Relaxed structures: P4/nmm Ba2OTe(001) on Fm-3m Rb2SnCl6(100)

2 cells of Ba2OTe(001) on 1 of Rb2SnCl6(100), with [1-10] along [011]; the film is strained by −0.6% and −0.6% in the plane and +0.4% along its normal. The learned potential PET-MAD placed the film on the substrate, for up to three pairs of terminations. DFT then relaxed up to 6 Å on each side of the interface, with the rest of the substrate held and the rest of the film rigid, and the same atoms of each slab alone.

The interface (16 Ba, 24 Cl, 8 O, 8 Rb, 4 Sn and 8 Te atoms), relaxed in r2SCAN+rVV10:
68
Lattice="7.087 0 0 0 7.087 0 0 0 53.76" pbc="T T F"
Cl 3.537 3.537 6.961
Rb 3.535 0.002 7.376
Sn 3.545 3.539 9.426
Cl 1.82 1.81 9.462
Cl 5.266 1.808 9.455
Cl 1.823 5.269 9.459
Cl 5.266 5.269 9.45
Rb 0.003 3.543 11.947
Cl 3.549 3.543 11.876
Rb 3.546 7.085 12.02
Cl 7.085 7.086 12.044
Sn 0 0 14.49
Cl 1.728 1.728 14.49
Cl 5.359 1.728 14.49
Cl 1.728 5.359 14.49
Cl 5.359 5.359 14.49
Cl 0 0 16.933
Rb 3.543 0 16.996
Rb 0 3.543 16.996
Cl 3.543 3.543 17.058
Cl 1.816 1.816 19.501
Cl 5.271 1.816 19.501
Sn 3.543 3.543 19.501
Cl 1.816 5.271 19.501
Cl 5.271 5.271 19.501
Cl 3.539 3.542 21.946
Rb 7.083 3.54 21.987
Rb 3.533 7.085 22.044
Cl 7.083 7.084 22.072
Cl 1.7 1.726 24.524
Cl 5.346 1.719 24.505
Cl 1.7 5.35 24.523
Cl 5.346 5.357 24.504
Sn 7.072 7.081 24.515
Rb 7.012 3.536 26.683
Cl 7.072 7.08 27.003
Ba 3.184 3.49 30.218
Ba 6.708 7.038 30.199
Te 6.726 3.495 30.449
Te 3.172 7.033 30.565
O 3.176 3.49 32.585
O 6.716 7.036 32.622
Ba 1.4 1.714 33.509
Ba 4.939 1.71 33.514
Ba 1.4 5.267 33.507
Ba 4.94 5.269 33.512
O 6.711 3.489 34.412
O 3.167 7.033 34.412
Te 3.169 3.489 36.502
Te 6.713 7.033 36.502
Ba 6.711 3.489 36.857
Ba 3.167 7.032 36.857
Ba 3.165 3.489 40.182
Ba 6.709 7.033 40.182
Te 6.709 3.489 40.537
Te 3.166 7.033 40.537
O 3.168 3.49 42.626
O 6.711 7.033 42.626
Ba 1.396 1.714 43.512
Ba 4.939 1.717 43.515
Ba 1.396 5.261 43.515
Ba 4.939 5.258 43.512
O 6.717 3.491 44.425
O 3.174 7.035 44.425
Te 3.176 3.489 46.481
Te 6.72 7.032 46.481
Ba 6.718 3.489 46.808
Ba 3.174 7.032 46.808

The strained slab of P4/nmm Ba2OTe(001) alone (16 Ba, 8 O and 8 Te atoms), relaxed in r2SCAN+rVV10:
32
Lattice="7.087 0 0 0 7.087 0 0 0 30.24" pbc="T T F"
Ba 3.154 3.486 6.831
Ba 6.692 7.027 6.831
Te 6.698 3.484 7.156
Te 3.152 7.028 7.156
O 3.152 3.486 9.216
O 6.694 7.029 9.215
Ba 1.377 1.711 10.125
Ba 4.917 1.712 10.127
Ba 1.377 5.254 10.126
Ba 4.923 5.262 10.129
O 6.687 3.482 11.013
O 3.143 7.025 11.013
Te 3.146 3.482 13.103
Te 6.689 7.025 13.103
Ba 6.687 3.482 13.458
Ba 3.144 7.025 13.458
Ba 3.142 3.482 16.783
Ba 6.685 7.025 16.783
Te 6.686 3.482 17.138
Te 3.142 7.025 17.138
O 3.144 3.482 19.228
O 6.688 7.026 19.228
Ba 1.372 1.707 20.113
Ba 4.916 1.709 20.116
Ba 1.372 5.253 20.116
Ba 4.916 5.251 20.113
O 6.694 3.483 21.027
O 3.15 7.027 21.027
Te 3.152 3.481 23.083
Te 6.696 7.025 23.083
Ba 6.694 3.482 23.41
Ba 3.151 7.025 23.41
